Relaxed structures from a DFT study of S at the coincidence interface of Cu(111) with N-terminated TiN(111)

They can include metastable forms and reference structures, such as a clean host or a free molecule. Learned potentials proposed many of the starting structures, and made any amorphous part.

A slab (Cu84N36STi27), relaxed in r2SCAN with the first 30 atoms held:
148
Lattice="7.5849 4.3791 0 -7.5849 4.3791 0 0 0 34.14" pbc="T T F"
Ti -0.851 1.46 12.562
Ti -3.37 2.925 12.562
Ti 1.687 2.925 12.562
Ti -5.908 4.39 12.562
Ti -0.851 4.39 12.562
Ti 4.206 4.39 12.562
Ti -3.38 5.839 12.562
Ti 1.677 5.839 12.562
Ti -0.842 7.304 12.562
N -5.062 2.925 13.506
N -0.005 2.925 13.506
N 5.052 2.925 13.506
N -0.005 0.006 13.638
N -2.534 1.465 13.649
N 2.523 1.465 13.649
N -2.534 4.385 13.638
N 2.523 4.385 13.638
N -0.005 5.844 13.649
Cu -1.256 0.756 15.253
Cu -2.558 2.927 15.253
Cu 2.499 2.927 15.253
Cu -6.316 5.093 15.253
Cu -3.784 5.134 15.253
Cu -1.259 5.093 15.253
Cu 1.273 5.135 15.253
Cu 3.798 5.093 15.253
Cu -0.029 7.306 15.253
Cu -5.062 2.925 15.401
Cu -0.005 2.925 15.401
Cu 5.052 2.925 15.401
N -0.006 0.006 6.503
N -2.534 1.466 6.503
N 2.523 1.466 6.504
N -5.062 2.925 6.504
N -0.006 2.925 6.504
N 5.051 2.925 6.504
N -2.534 4.385 6.503
N 2.523 4.385 6.504
N -0.006 5.845 6.504
Ti 0.837 1.466 7.312
Ti -1.691 2.925 7.311
Ti 3.365 2.925 7.311
Ti -4.219 4.385 7.311
Ti 0.837 4.385 7.312
Ti 5.894 4.385 7.311
Ti -1.691 5.845 7.312
Ti 3.365 5.845 7.312
Ti 0.837 7.305 7.311
N -0.849 1.465 8.847
N -3.375 2.925 8.847
N 1.681 2.925 8.847
N -5.905 4.385 8.847
N -0.849 4.385 8.847
N 4.208 4.386 8.847
N -3.377 5.844 8.847
N 1.68 5.844 8.847
N -0.847 7.304 8.847
Ti -0.005 0.005 9.992
Ti -2.533 1.465 9.993
Ti 2.523 1.465 9.993
Ti -5.062 2.925 9.994
Ti -0.005 2.925 9.994
Ti 5.051 2.925 9.994
Ti -2.533 4.384 9.992
Ti 2.523 4.384 9.993
Ti -0.005 5.844 9.993
N 0.838 1.465 11.237
N -1.69 2.925 11.236
N 3.366 2.924 11.237
N -4.219 4.385 11.236
N 0.837 4.385 11.237
N 5.894 4.384 11.236
N -1.69 5.844 11.237
N 3.366 5.844 11.237
N 0.838 7.304 11.237
Cu -0.004 0.004 17.306
Cu -2.533 4.384 17.306
Cu 2.522 4.383 17.307
Cu -1.283 2.194 17.354
Cu 1.264 2.184 17.353
Cu 3.775 2.194 17.352
Cu -5.057 4.394 17.352
Cu 0.003 4.394 17.353
Cu 5.057 4.396 17.353
Cu -1.266 6.56 17.352
Cu 1.246 6.575 17.353
Cu 3.793 6.56 17.353
Cu -0.007 1.458 19.406
Cu 2.522 1.463 19.421
Cu -6.329 3.656 19.411
Cu -3.794 3.654 19.401
Cu -1.272 3.656 19.405
Cu 1.263 3.654 19.411
Cu 3.783 3.655 19.406
Cu 6.32 3.653 19.401
Cu -2.534 5.837 19.411
Cu -0.006 5.842 19.421
Cu 2.521 5.837 19.407
Cu 5.049 5.842 19.424
Cu -1.267 0.731 21.474
Cu 1.259 0.734 21.481
Cu -5.058 2.923 21.467
Cu -2.534 2.925 21.474
Cu -0.004 2.923 21.472
Cu 2.525 2.923 21.482
Cu 5.053 2.925 21.467
Cu -3.796 5.109 21.475
Cu -1.268 5.11 21.481
Cu 1.261 5.113 21.482
Cu 3.787 5.111 21.48
Cu -0.006 7.304 21.475
Cu -0.005 0.004 23.541
Cu -1.273 2.19 23.536
Cu 1.259 2.195 23.547
Cu 3.793 2.189 23.538
Cu -5.061 4.384 23.539
Cu -2.532 4.38 23.541
Cu -0.002 4.38 23.547
Cu 2.522 4.381 23.549
Cu 5.051 4.379 23.54
Cu -1.267 6.57 23.539
Cu 1.26 6.577 23.538
Cu 3.785 6.571 23.539
Cu -0.008 1.478 25.609
Cu 2.532 1.477 25.609
Cu -1.257 3.641 25.609
Cu 3.78 3.641 25.609
Cu -6.324 3.668 25.596
Cu -3.795 3.652 25.579
Cu 1.261 3.653 25.628
Cu 6.318 3.653 25.579
Cu -2.518 5.833 25.596
Cu 0.013 5.841 25.609
Cu 2.511 5.84 25.609
Cu 5.041 5.835 25.593
Cu -5.057 2.948 27.621
Cu -2.556 2.913 27.619
Cu -6.323 5.099 27.639
Cu -3.776 5.096 27.622
Cu -1.278 5.119 27.639
Cu 3.801 5.119 27.636
Cu 6.297 5.095 27.619
Cu -2.508 7.291 27.621
Cu -0.007 7.327 27.622
Cu -0.062 2.889 27.715
Cu 2.584 2.888 27.719
Cu 1.26 5.18 27.719
S 1.258 3.65 29.316

A slab (Cu83N36STi27), relaxed in r2SCAN with the first 30 atoms held:
147
Lattice="7.5849 4.3791 0 -7.5849 4.3791 0 0 0 34.14" pbc="T T F"
Ti -0.851 1.46 12.562
Ti -3.37 2.925 12.562
Ti 1.687 2.925 12.562
Ti -5.908 4.39 12.562
Ti -0.851 4.39 12.562
Ti 4.206 4.39 12.562
Ti -3.38 5.839 12.562
Ti 1.677 5.839 12.562
Ti -0.842 7.304 12.562
N -5.062 2.925 13.506
N -0.005 2.925 13.506
N 5.052 2.925 13.506
N -0.005 0.006 13.638
N -2.534 1.465 13.649
N 2.523 1.465 13.649
N -2.534 4.385 13.638
N 2.523 4.385 13.638
N -0.005 5.844 13.649
Cu -1.256 0.756 15.253
Cu -2.558 2.927 15.253
Cu 2.499 2.927 15.253
Cu -6.316 5.093 15.253
Cu -3.784 5.134 15.253
Cu -1.259 5.093 15.253
Cu 1.273 5.135 15.253
Cu 3.798 5.093 15.253
Cu -0.029 7.306 15.253
Cu -5.062 2.925 15.401
Cu -0.005 2.925 15.401
Cu 5.052 2.925 15.401
N -0.005 0.005 6.502
N -2.533 1.464 6.502
N 2.523 1.464 6.502
N -5.061 2.924 6.502
N -0.005 2.924 6.502
N 5.052 2.924 6.502
N -2.533 4.384 6.502
N 2.523 4.384 6.502
N -0.005 5.844 6.502
Ti 0.838 1.464 7.309
Ti -1.69 2.924 7.309
Ti 3.366 2.924 7.31
Ti -4.219 4.384 7.309
Ti 0.838 4.384 7.309
Ti 5.894 4.384 7.309
Ti -1.69 5.844 7.31
Ti 3.366 5.844 7.31
Ti 0.838 7.303 7.309
N -0.848 1.464 8.847
N -3.375 2.924 8.846
N 1.681 2.924 8.846
N -5.904 4.385 8.846
N -0.848 4.385 8.846
N 4.208 4.385 8.846
N -3.376 5.843 8.846
N 1.68 5.843 8.846
N -0.847 7.304 8.846
Ti -0.005 0.005 9.992
Ti -2.533 1.464 9.992
Ti 2.524 1.464 9.992
Ti -5.061 2.924 9.993
Ti -0.005 2.924 9.993
Ti 5.052 2.924 9.994
Ti -2.533 4.384 9.992
Ti 2.524 4.384 9.992
Ti -0.005 5.844 9.992
N 0.838 1.465 11.236
N -1.69 2.924 11.236
N 3.366 2.924 11.236
N -4.219 4.384 11.236
N 0.837 4.384 11.236
N 5.894 4.384 11.236
N -1.69 5.844 11.236
N 3.366 5.844 11.236
N 0.838 7.304 11.236
Cu -2.535 4.384 17.306
Cu 2.525 4.384 17.308
Cu 7.58 4.381 17.306
Cu -1.281 2.195 17.355
Cu 1.264 2.183 17.355
Cu 3.774 2.195 17.354
Cu -5.056 4.394 17.353
Cu 0.002 4.394 17.355
Cu 5.059 4.394 17.355
Cu -1.264 6.562 17.353
Cu 1.246 6.573 17.354
Cu 3.793 6.563 17.355
Cu -0.007 1.457 19.408
Cu 2.522 1.463 19.423
Cu -6.33 3.655 19.408
Cu -3.792 3.656 19.408
Cu -1.273 3.656 19.407
Cu 1.264 3.655 19.408
Cu 3.784 3.656 19.408
Cu 6.322 3.653 19.408
Cu -2.535 5.837 19.409
Cu -0.005 5.844 19.425
Cu 2.523 5.837 19.409
Cu 5.051 5.841 19.422
Cu -1.265 0.733 21.482
Cu 1.263 0.732 21.484
Cu -5.057 2.925 21.466
Cu -2.529 2.923 21.48
Cu -0.001 2.923 21.465
Cu 2.528 2.923 21.479
Cu 5.055 2.925 21.466
Cu -3.792 5.113 21.481
Cu -1.266 5.115 21.482
Cu 1.264 5.115 21.48
Cu 3.79 5.112 21.481
Cu -0.001 7.308 21.485
Cu -1.265 2.191 23.539
Cu 1.263 2.191 23.54
Cu -5.053 4.377 23.546
Cu -2.531 4.378 23.541
Cu -0.001 4.383 23.535
Cu 2.526 4.379 23.543
Cu 5.048 4.377 23.544
Cu -3.786 6.568 23.544
Cu -1.267 6.58 23.543
Cu 1.263 6.581 23.544
Cu 3.782 6.568 23.542
Cu -0.002 0.011 23.557
Cu 0 1.487 25.611
Cu -3.779 3.635 25.608
Cu 3.776 3.636 25.608
Cu -6.32 3.669 25.611
Cu -1.259 3.655 25.587
Cu 1.256 3.654 25.582
Cu 6.316 3.671 25.609
Cu -5.05 5.835 25.592
Cu -2.517 5.831 25.603
Cu -0.003 5.847 25.589
Cu 2.513 5.83 25.602
Cu 5.049 5.837 25.589
Cu -5.051 2.916 27.646
Cu 5.047 2.917 27.645
Cu -3.791 5.101 27.627
Cu -1.27 5.119 27.644
Cu 1.263 5.115 27.639
Cu 3.788 5.103 27.621
Cu -0.003 7.285 27.628
Cu -2.518 2.916 27.652
Cu 2.514 2.913 27.653
Cu -6.311 5.085 27.678
Cu 6.31 5.089 27.671
S 0.009 2.756 27.953

A slab (Cu84N36STi27), relaxed in r2SCAN with the first 30 atoms held:
148
Lattice="7.5849 4.3791 0 -7.5849 4.3791 0 0 0 34.14" pbc="T T F"
Ti -0.851 1.46 12.562
Ti -3.37 2.925 12.562
Ti 1.687 2.925 12.562
Ti -5.908 4.39 12.562
Ti -0.851 4.39 12.562
Ti 4.206 4.39 12.562
Ti -3.38 5.839 12.562
Ti 1.677 5.839 12.562
Ti -0.842 7.304 12.562
N -5.062 2.925 13.506
N -0.005 2.925 13.506
N 5.052 2.925 13.506
N -0.005 0.006 13.638
N -2.534 1.465 13.649
N 2.523 1.465 13.649
N -2.534 4.385 13.638
N 2.523 4.385 13.638
N -0.005 5.844 13.649
Cu -1.256 0.756 15.253
Cu -2.558 2.927 15.253
Cu 2.499 2.927 15.253
Cu -6.316 5.093 15.253
Cu -3.784 5.134 15.253
Cu -1.259 5.093 15.253
Cu 1.273 5.135 15.253
Cu 3.798 5.093 15.253
Cu -0.029 7.306 15.253
Cu -5.062 2.925 15.401
Cu -0.005 2.925 15.401
Cu 5.052 2.925 15.401
S 1.681 2.925 5.628
N 2.42 1.644 6.371
N 0.203 2.924 6.371
N 2.42 4.204 6.37
N 0.011 0.032 6.54
N -2.54 1.476 6.455
N -5.049 2.925 6.456
N 5.021 2.925 6.541
N -2.54 4.374 6.455
N 0.01 5.818 6.54
Ti -1.705 2.925 7.284
Ti -4.212 4.372 7.284
Ti 5.895 4.383 7.337
Ti -1.689 5.846 7.337
Ti 3.373 5.856 7.285
Ti 0.835 7.304 7.338
Ti 0.784 1.372 7.583
Ti 3.474 2.924 7.584
Ti 0.784 4.477 7.583
N -3.374 2.924 8.696
N -0.861 1.481 8.783
N -5.883 4.383 8.785
N -0.861 4.368 8.784
N 4.201 4.405 8.784
N -3.385 5.823 8.784
N 1.702 5.846 8.784
N -0.847 7.304 8.82
N 1.682 2.925 8.861
Ti 2.519 1.473 10.047
Ti 0.006 2.924 10.046
Ti 5.063 2.924 10.022
Ti -2.523 4.401 9.967
Ti 2.519 4.376 10.046
Ti 7.574 4.373 10.022
Ti 5.062 5.827 9.967
Ti -0.01 5.854 10.023
Ti 2.504 7.303 9.969
N 0.835 1.459 11.249
N -1.7 2.924 11.225
N 3.372 2.924 11.249
N -4.213 4.375 11.225
N 0.834 4.39 11.249
N 5.89 4.392 11.247
N -1.694 5.836 11.247
N 3.373 5.852 11.225
N 0.847 7.303 11.247
Cu -0.005 0.005 17.307
Cu -2.533 4.384 17.307
Cu 2.523 4.384 17.306
Cu -1.282 2.194 17.352
Cu 1.265 2.184 17.353
Cu 3.776 2.195 17.353
Cu -5.055 4.395 17.352
Cu 0.002 4.395 17.353
Cu 5.059 4.395 17.353
Cu -1.263 6.563 17.353
Cu 1.247 6.574 17.353
Cu 3.793 6.563 17.353
Cu -2.534 1.464 19.422
Cu -0.007 1.459 19.407
Cu 2.523 1.464 19.422
Cu -6.329 3.656 19.407
Cu -3.793 3.655 19.407
Cu -1.272 3.656 19.407
Cu 1.264 3.655 19.408
Cu 3.784 3.657 19.407
Cu 6.32 3.655 19.407
Cu -2.535 5.838 19.408
Cu -0.006 5.843 19.422
Cu 2.522 5.838 19.408
Cu -1.267 0.734 21.479
Cu 1.259 0.733 21.479
Cu -5.06 2.924 21.47
Cu -2.532 2.925 21.479
Cu -0.003 2.924 21.47
Cu 2.525 2.924 21.478
Cu 5.053 2.924 21.47
Cu -3.795 5.113 21.479
Cu -1.269 5.113 21.479
Cu 1.261 5.113 21.479
Cu 3.788 5.113 21.479
Cu -0.003 7.304 21.479
Cu -0.004 0.004 23.543
Cu -3.797 2.194 23.542
Cu -1.267 2.194 23.541
Cu 1.26 2.194 23.541
Cu 3.79 2.194 23.541
Cu -5.06 4.382 23.541
Cu -2.532 4.382 23.543
Cu -0.004 4.382 23.541
Cu 2.524 4.383 23.543
Cu 5.053 4.382 23.542
Cu -1.269 6.573 23.541
Cu 1.261 6.573 23.541
Cu -2.529 1.465 25.601
Cu -0.001 1.465 25.602
Cu 2.527 1.465 25.601
Cu -6.322 3.654 25.602
Cu -3.794 3.654 25.602
Cu -1.265 3.654 25.602
Cu 1.263 3.654 25.602
Cu 3.791 3.654 25.602
Cu 6.319 3.654 25.602
Cu -2.529 5.844 25.602
Cu -0.001 5.844 25.601
Cu 2.527 5.844 25.601
Cu -1.267 0.734 27.642
Cu 1.261 0.734 27.642
Cu -5.059 2.923 27.642
Cu -2.531 2.923 27.642
Cu -0.003 2.923 27.643
Cu 2.526 2.923 27.642
Cu 5.054 2.923 27.643
Cu -3.795 5.113 27.642
Cu -1.267 5.113 27.642
Cu 1.261 5.113 27.642
Cu 3.79 5.113 27.642
Cu -0.003 7.302 27.643

A slab (Cu84N36STi27), relaxed in r2SCAN with the first 30 atoms held:
148
Lattice="7.5849 4.3791 0 -7.5849 4.3791 0 0 0 34.14" pbc="T T F"
Ti -0.851 1.46 12.562
Ti -3.37 2.925 12.562
Ti 1.687 2.925 12.562
Ti -5.908 4.39 12.562
Ti -0.851 4.39 12.562
Ti 4.206 4.39 12.562
Ti -3.38 5.839 12.562
Ti 1.677 5.839 12.562
Ti -0.842 7.304 12.562
N -5.062 2.925 13.506
N -0.005 2.925 13.506
N 5.052 2.925 13.506
N -0.005 0.006 13.638
N -2.534 1.465 13.649
N 2.523 1.465 13.649
N -2.534 4.385 13.638
N 2.523 4.385 13.638
N -0.005 5.844 13.649
Cu -1.256 0.756 15.253
Cu -2.558 2.927 15.253
Cu 2.499 2.927 15.253
Cu -6.316 5.093 15.253
Cu -3.784 5.134 15.253
Cu -1.259 5.093 15.253
Cu 1.273 5.135 15.253
Cu 3.798 5.093 15.253
Cu -0.029 7.306 15.253
Cu -5.062 2.925 15.401
Cu -0.005 2.925 15.401
Cu 5.052 2.925 15.401
S -4.905 4.385 5.296
N -5.104 3.089 6.332
N -5.104 5.68 6.332
N 0.006 2.903 6.519
N 5.028 2.916 6.475
N 2.535 4.385 6.467
N 7.571 4.385 6.543
N 0.006 5.866 6.519
N 5.028 5.853 6.475
N -2.535 4.385 6.576
Ti 3.369 2.909 7.269
Ti 0.846 4.384 7.329
Ti 5.853 4.384 7.329
Ti 3.37 5.86 7.269
Ti 0.763 1.46 7.424
Ti -1.677 2.917 7.352
Ti -1.678 5.852 7.353
Ti 0.763 7.308 7.423
Ti -4.111 4.384 7.582
N -0.857 1.46 8.809
N -3.371 2.911 8.821
N 1.694 2.909 8.789
N -5.901 4.386 8.84
N -0.839 4.386 8.833
N 4.195 4.386 8.762
N -3.373 5.857 8.821
N 1.692 5.86 8.789
N -0.855 7.308 8.809
Ti 0.001 0.005 10.032
Ti -2.543 1.47 9.985
Ti 2.508 1.472 10.025
Ti -0.001 2.932 10.01
Ti 5.043 2.918 9.987
Ti -2.52 4.384 10.031
Ti 2.512 4.384 9.979
Ti -0.001 5.835 10.009
Ti 2.507 7.297 10.025
N 0.834 1.468 11.244
N -1.692 2.92 11.24
N 3.366 2.931 11.231
N -4.219 4.384 11.242
N 0.84 4.384 11.236
N 5.885 4.384 11.23
N -1.692 5.848 11.24
N 3.366 5.838 11.231
N 0.834 7.299 11.244
Cu -0.005 0.007 17.307
Cu -2.533 4.386 17.307
Cu 2.524 4.386 17.307
Cu -1.281 2.197 17.354
Cu 1.265 2.186 17.354
Cu 3.775 2.197 17.353
Cu -5.054 4.397 17.353
Cu 0.003 4.397 17.353
Cu 5.059 4.397 17.353
Cu -1.263 6.564 17.354
Cu 1.247 6.576 17.353
Cu 3.794 6.565 17.353
Cu -2.533 1.467 19.422
Cu -0.006 1.463 19.408
Cu 2.523 1.468 19.422
Cu -6.329 3.66 19.408
Cu -3.792 3.658 19.407
Cu -1.272 3.66 19.407
Cu 1.264 3.659 19.408
Cu 3.784 3.66 19.407
Cu 6.321 3.659 19.407
Cu -2.535 5.842 19.408
Cu -0.005 5.847 19.423
Cu 2.522 5.842 19.408
Cu -1.266 0.739 21.479
Cu 1.26 0.739 21.48
Cu -5.059 2.929 21.47
Cu -2.531 2.93 21.479
Cu -0.003 2.929 21.47
Cu 2.525 2.93 21.479
Cu 5.054 2.929 21.47
Cu -3.795 5.118 21.479
Cu -1.268 5.118 21.48
Cu 1.262 5.118 21.479
Cu 3.788 5.118 21.479
Cu -0.003 7.309 21.479
Cu -0.003 0.01 23.543
Cu -3.796 2.2 23.542
Cu -1.266 2.2 23.542
Cu 1.26 2.2 23.542
Cu 3.79 2.2 23.542
Cu -5.06 4.389 23.542
Cu -2.532 4.389 23.543
Cu -0.003 4.389 23.542
Cu 2.525 4.389 23.543
Cu 5.053 4.389 23.542
Cu -1.268 6.579 23.542
Cu 1.262 6.579 23.542
Cu -2.529 1.472 25.601
Cu 0 1.472 25.602
Cu 2.528 1.472 25.601
Cu -6.321 3.661 25.602
Cu -3.793 3.661 25.602
Cu -1.264 3.661 25.602
Cu 1.264 3.661 25.602
Cu 3.792 3.661 25.602
Cu 6.32 3.661 25.602
Cu -2.529 5.851 25.602
Cu 0 5.851 25.601
Cu 2.528 5.851 25.602
Cu -1.266 0.741 27.643
Cu 1.262 0.741 27.643
Cu -5.058 2.931 27.643
Cu -2.53 2.931 27.643
Cu -0.002 2.931 27.643
Cu 2.526 2.931 27.643
Cu 5.055 2.931 27.643
Cu -3.795 5.12 27.643
Cu -1.266 5.12 27.643
Cu 1.262 5.12 27.643
Cu 3.79 5.12 27.643
Cu -0.002 7.31 27.643

A slab (Cu84N36STi27), relaxed in r2SCAN with the first 30 atoms held:
148
Lattice="7.5849 4.3791 0 -7.5849 4.3791 0 0 0 34.14" pbc="T T F"
Ti -0.851 1.46 12.562
Ti -3.37 2.925 12.562
Ti 1.687 2.925 12.562
Ti -5.908 4.39 12.562
Ti -0.851 4.39 12.562
Ti 4.206 4.39 12.562
Ti -3.38 5.839 12.562
Ti 1.677 5.839 12.562
Ti -0.842 7.304 12.562
N -5.062 2.925 13.506
N -0.005 2.925 13.506
N 5.052 2.925 13.506
N -0.005 0.006 13.638
N -2.534 1.465 13.649
N 2.523 1.465 13.649
N -2.534 4.385 13.638
N 2.523 4.385 13.638
N -0.005 5.844 13.649
Cu -1.256 0.756 15.253
Cu -2.558 2.927 15.253
Cu 2.499 2.927 15.253
Cu -6.316 5.093 15.253
Cu -3.784 5.134 15.253
Cu -1.259 5.093 15.253
Cu 1.273 5.135 15.253
Cu 3.798 5.093 15.253
Cu -0.029 7.306 15.253
Cu -5.062 2.925 15.401
Cu -0.005 2.925 15.401
Cu 5.052 2.925 15.401
S 2.524 1.475 4.795
N 2.526 1.465 6.411
N 0.001 0.021 6.509
N -2.53 1.466 6.497
N -5.048 2.937 6.509
N 0.001 2.911 6.509
N 5.039 2.93 6.508
N -2.546 4.381 6.508
N 2.536 4.374 6.508
N -0.003 5.845 6.499
Ti -1.69 2.922 7.32
Ti 0.84 4.385 7.316
Ti 5.895 4.389 7.319
Ti -1.689 5.845 7.315
Ti 3.372 5.845 7.318
Ti 0.841 7.306 7.316
Ti 0.773 1.466 7.392
Ti 3.402 2.984 7.389
Ti -4.183 4.327 7.39
N -0.841 1.465 8.821
N -3.377 2.93 8.821
N 1.687 2.918 8.829
N -5.899 4.393 8.829
N -0.846 4.388 8.835
N 4.207 4.381 8.821
N -3.384 5.844 8.829
N 1.68 5.844 8.835
N -0.845 7.303 8.835
Ti -2.532 1.464 9.999
Ti 2.523 1.464 10.005
Ti 0.001 2.932 10.004
Ti -2.529 4.393 10.002
Ti 2.515 4.382 10.002
Ti -0.004 5.843 9.991
Ti -2.53 7.295 10.003
Ti 2.516 7.305 10.003
Ti 0.001 8.755 10.003
N 0.836 1.465 11.238
N -1.691 2.923 11.235
N 3.368 2.926 11.237
N -4.218 4.382 11.237
N 0.837 4.386 11.24
N 5.894 4.386 11.235
N -1.687 5.844 11.24
N 3.369 5.844 11.235
N 0.838 7.301 11.24
Cu -0.005 0.006 17.307
Cu -2.533 4.385 17.307
Cu 2.524 4.385 17.307
Cu -1.281 2.196 17.353
Cu 1.265 2.185 17.354
Cu 3.775 2.196 17.353
Cu -5.054 4.396 17.353
Cu 0.002 4.396 17.353
Cu 5.059 4.396 17.353
Cu -1.263 6.564 17.354
Cu 1.247 6.575 17.354
Cu 3.793 6.564 17.353
Cu -2.534 1.466 19.422
Cu -0.006 1.461 19.408
Cu 2.523 1.466 19.423
Cu -6.329 3.658 19.408
Cu -3.793 3.657 19.408
Cu -1.272 3.658 19.408
Cu 1.264 3.657 19.408
Cu 3.784 3.658 19.407
Cu 6.32 3.657 19.408
Cu -2.535 5.84 19.408
Cu -0.005 5.845 19.422
Cu 2.522 5.84 19.408
Cu -1.267 0.736 21.479
Cu 1.26 0.736 21.48
Cu -5.06 2.927 21.471
Cu -2.531 2.927 21.479
Cu -0.003 2.927 21.471
Cu 2.525 2.927 21.479
Cu 5.053 2.927 21.471
Cu -3.795 5.115 21.479
Cu -1.269 5.115 21.48
Cu 1.262 5.116 21.479
Cu 3.788 5.115 21.48
Cu -0.003 7.306 21.479
Cu -0.004 0.007 23.544
Cu -3.797 2.197 23.542
Cu -1.267 2.197 23.542
Cu 1.26 2.197 23.542
Cu 3.79 2.197 23.542
Cu -5.06 4.386 23.542
Cu -2.532 4.386 23.544
Cu -0.004 4.386 23.542
Cu 2.524 4.386 23.543
Cu 5.053 4.386 23.542
Cu -1.268 6.576 23.542
Cu 1.261 6.576 23.542
Cu -2.529 1.468 25.601
Cu -0.001 1.468 25.602
Cu 2.528 1.468 25.601
Cu -6.321 3.658 25.602
Cu -3.793 3.658 25.602
Cu -1.265 3.658 25.602
Cu 1.263 3.658 25.602
Cu 3.792 3.658 25.602
Cu 6.32 3.658 25.602
Cu -2.529 5.847 25.602
Cu -0.001 5.848 25.601
Cu 2.527 5.847 25.602
Cu -1.267 0.737 27.643
Cu 1.262 0.737 27.643
Cu -5.059 2.927 27.643
Cu -2.531 2.927 27.643
Cu -0.002 2.927 27.643
Cu 2.526 2.927 27.643
Cu 5.054 2.927 27.643
Cu -3.795 5.117 27.643
Cu -1.267 5.117 27.643
Cu 1.261 5.117 27.643
Cu 3.79 5.117 27.643
Cu -0.002 7.306 27.643

A slab (Cu84N36STi27), relaxed in r2SCAN with the first 30 atoms held:
148
Lattice="7.5849 4.3791 0 -7.5849 4.3791 0 0 0 34.14" pbc="T T F"
Ti -0.851 1.46 12.562
Ti -3.37 2.925 12.562
Ti 1.687 2.925 12.562
Ti -5.908 4.39 12.562
Ti -0.851 4.39 12.562
Ti 4.206 4.39 12.562
Ti -3.38 5.839 12.562
Ti 1.677 5.839 12.562
Ti -0.842 7.304 12.562
N -5.062 2.925 13.506
N -0.005 2.925 13.506
N 5.052 2.925 13.506
N -0.005 0.006 13.638
N -2.534 1.465 13.649
N 2.523 1.465 13.649
N -2.534 4.385 13.638
N 2.523 4.385 13.638
N -0.005 5.844 13.649
Cu -1.256 0.756 15.253
Cu -2.558 2.927 15.253
Cu 2.499 2.927 15.253
Cu -6.316 5.093 15.253
Cu -3.784 5.134 15.253
Cu -1.259 5.093 15.253
Cu 1.273 5.135 15.253
Cu 3.798 5.093 15.253
Cu -0.029 7.306 15.253
Cu -5.062 2.925 15.401
Cu -0.005 2.925 15.401
Cu 5.052 2.925 15.401
S -4.218 4.381 3.343
Ti -4.219 4.385 5.564
N 2.503 1.5 6.362
N -2.495 4.385 6.363
N 2.503 7.271 6.363
N -0.012 2.914 6.534
N 5.056 2.934 6.516
N 2.536 4.386 6.535
N 7.57 4.385 6.517
N 5.056 5.837 6.517
N -0.012 5.856 6.535
Ti 0.887 1.445 7.284
Ti 3.359 2.872 7.284
Ti -1.734 2.958 7.284
Ti 0.837 4.385 7.326
Ti 5.894 4.385 7.348
Ti -1.735 5.813 7.284
Ti 3.359 5.899 7.284
Ti 0.887 7.326 7.285
N 1.69 2.909 8.83
N -0.866 4.385 8.83
N 1.689 5.859 8.831
N -0.852 1.459 8.876
N -3.352 2.884 8.901
N -5.951 4.385 8.901
N 4.215 4.385 8.876
N -3.353 5.884 8.901
N -0.851 7.31 8.876
Ti -5.05 2.944 9.932
Ti -2.557 4.383 9.929
Ti -5.049 5.822 9.93
Ti -0.005 0.005 9.998
Ti -2.532 1.464 9.998
Ti -0.009 2.915 9.992
Ti 5.052 2.924 9.998
Ti 2.535 4.383 9.991
Ti -0.01 5.853 9.992
N 0.841 1.47 11.238
N -1.687 2.929 11.237
N 3.36 2.925 11.238
N -4.219 4.384 11.223
N 0.838 4.384 11.226
N -1.686 5.839 11.238
N 3.36 5.843 11.238
N 0.84 7.297 11.237
N 5.895 4.385 11.26
Cu -0.005 0.006 17.308
Cu -2.533 4.385 17.308
Cu 2.523 4.385 17.308
Cu -1.281 2.196 17.353
Cu 1.265 2.185 17.353
Cu 3.775 2.196 17.353
Cu -5.055 4.396 17.353
Cu 0.002 4.396 17.353
Cu 5.059 4.396 17.353
Cu -1.263 6.564 17.354
Cu 1.247 6.575 17.353
Cu 3.794 6.564 17.354
Cu -2.534 1.466 19.423
Cu -0.006 1.461 19.408
Cu 2.523 1.466 19.422
Cu -6.329 3.658 19.408
Cu -3.793 3.657 19.408
Cu -1.272 3.658 19.408
Cu 1.264 3.657 19.408
Cu 3.784 3.658 19.408
Cu 6.32 3.657 19.408
Cu -2.535 5.84 19.408
Cu -0.005 5.845 19.423
Cu 2.522 5.84 19.408
Cu -1.267 0.736 21.48
Cu 1.259 0.736 21.48
Cu -5.06 2.926 21.471
Cu -2.532 2.927 21.48
Cu -0.003 2.926 21.471
Cu 2.525 2.927 21.48
Cu 5.053 2.926 21.471
Cu -3.795 5.115 21.48
Cu -1.269 5.115 21.48
Cu 1.261 5.116 21.48
Cu 3.788 5.115 21.48
Cu -0.004 7.306 21.48
Cu -0.004 0.006 23.544
Cu -3.797 2.197 23.543
Cu -1.267 2.197 23.543
Cu 1.26 2.197 23.543
Cu 3.789 2.197 23.543
Cu -5.061 4.386 23.543
Cu -2.533 4.386 23.544
Cu -0.004 4.386 23.543
Cu 2.524 4.386 23.544
Cu 5.053 4.386 23.543
Cu -1.269 6.576 23.543
Cu 1.261 6.576 23.543
Cu -2.529 1.468 25.602
Cu -0.001 1.468 25.603
Cu 2.527 1.468 25.602
Cu -6.322 3.658 25.603
Cu -3.794 3.658 25.603
Cu -1.265 3.658 25.603
Cu 1.263 3.658 25.603
Cu 3.791 3.658 25.603
Cu 6.32 3.658 25.603
Cu -2.53 5.847 25.603
Cu -0.001 5.848 25.602
Cu 2.527 5.847 25.603
Cu -1.267 0.737 27.644
Cu 1.261 0.737 27.644
Cu -5.059 2.927 27.644
Cu -2.531 2.927 27.644
Cu -0.003 2.927 27.644
Cu 2.525 2.927 27.644
Cu 5.054 2.927 27.644
Cu -3.795 5.117 27.644
Cu -1.267 5.117 27.644
Cu 1.261 5.117 27.644
Cu 3.79 5.117 27.644
Cu -0.003 7.306 27.644
